Relaxed crystal structures

BeAs2O6 (P-31m), relaxed in HSE06:
{"group": "P-31m", "cell": {"a": 4.662, "c": 4.177}, "sites": [["Be", "1a", 0, 0, 0], ["As", "2d", "1/3", "2/3", 0.5], ["O", "6k", 0.3471, 0, 0.2625]]}

Mn2SiO6 (P42/mnm), relaxed in HSE06:
{"group": "P4_2/mnm", "cell": {"a": 4.31, "c": 8.366}, "sites": [["Si", "2a", 0, 0, 0], ["Mn", "4e", 0, 0, 0.3344], ["O", "4f", 0.2969, 0.2969, 0], ["O", "8j", 0.3104, 0.3104, 0.3408]]}

Mn2SiO6 (Pbcn), relaxed in HSE06:
{"group": "Pbcn", "cell": {"a": 4.205, "b": 15.569, "c": 4.677}, "sites": [["Mn", "4c", 0, 0.048, 0.25], ["Si", "4c", 0, 0.3812, 0.25], ["Mn", "4c", 0, 0.7154, 0.25], ["O", "8d", 0.2751, 0.127, 0.4335], ["O", "8d", 0.2588, 0.4593, 0.4118], ["O", "8d", 0.2718, 0.7977, 0.4142]]}

Ge2SiO6 (Pbcn), relaxed in HSE06:
{"group": "Pbcn", "cell": {"a": 4.225, "b": 15.652, "c": 4.666}, "sites": [["Ge", "4c", 0, 0.0521, 0.25], ["Si", "4c", 0, 0.3847, 0.25], ["Ge", "4c", 0, 0.7191, 0.25], ["O", "8d", 0.2738, 0.1278, 0.4329], ["O", "8d", 0.26, 0.4591, 0.4124], ["O", "8d", 0.2728, 0.7978, 0.4146]]}

V2SiO6 (P42/mnm), relaxed in HSE06:
{"group": "P4_2/mnm", "cell": {"a": 4.351, "c": 8.54}, "sites": [["Si", "2a", 0, 0, 0], ["V", "4e", 0, 0, 0.3354], ["O", "4f", 0.2902, 0.2902, 0], ["O", "8j", 0.3076, 0.3076, 0.3439]]}

Cr2SiO6 (P42/mnm), relaxed in HSE06:
{"group": "P4_2/mnm", "cell": {"a": 4.309, "c": 8.465}, "sites": [["Si", "2a", 0, 0, 0], ["Cr", "4e", 0, 0, 0.3359], ["O", "4f", 0.2901, 0.2901, 0], ["O", "8j", 0.3062, 0.3062, 0.3414]]}

Ge2SiO6 (Pnnm), relaxed in HSE06:
{"group": "Pnnm", "cell": {"a": 13.012, "b": 4.331, "c": 2.796}, "sites": [["Si", "2a", 0, 0, 0], ["Ge", "4g", 0.3367, -0.0039, 0], ["O", "4g", 0.0975, 0.2919, 0], ["O", "4g", 0.439, 0.3126, 0], ["O", "4g", 0.2304, 0.6871, 0]]}

Ge2SiO6 (C2), relaxed in HSE06:
{"group": "C2", "cell": {"a": 8.622, "b": 5.091, "c": 5.606, "beta": 89.63}, "sites": [["Si", "2a", 0, 0.4574, 0], ["Ge", "4c", 0.2308, 0.7656, 0.6705], ["O", "4c", 0.1393, 0.2725, 0.0941], ["O", "4c", 0.0574, 0.6397, 0.7789], ["O", "4c", 0.8058, 0.0791, 0.437]]}

Ge2SiO6 (I-42d), relaxed in HSE06:
{"group": "I-42d", "cell": {"a": 5.046, "c": 22.609}, "sites": [["Si", "4a", 0, 0, 0], ["Ge", "8c", 0, 0, 0.3316], ["O", "8d", 0.6331, 0.25, 0.125], ["O", "16e", 0.2403, 0.1211, 0.0392]]}
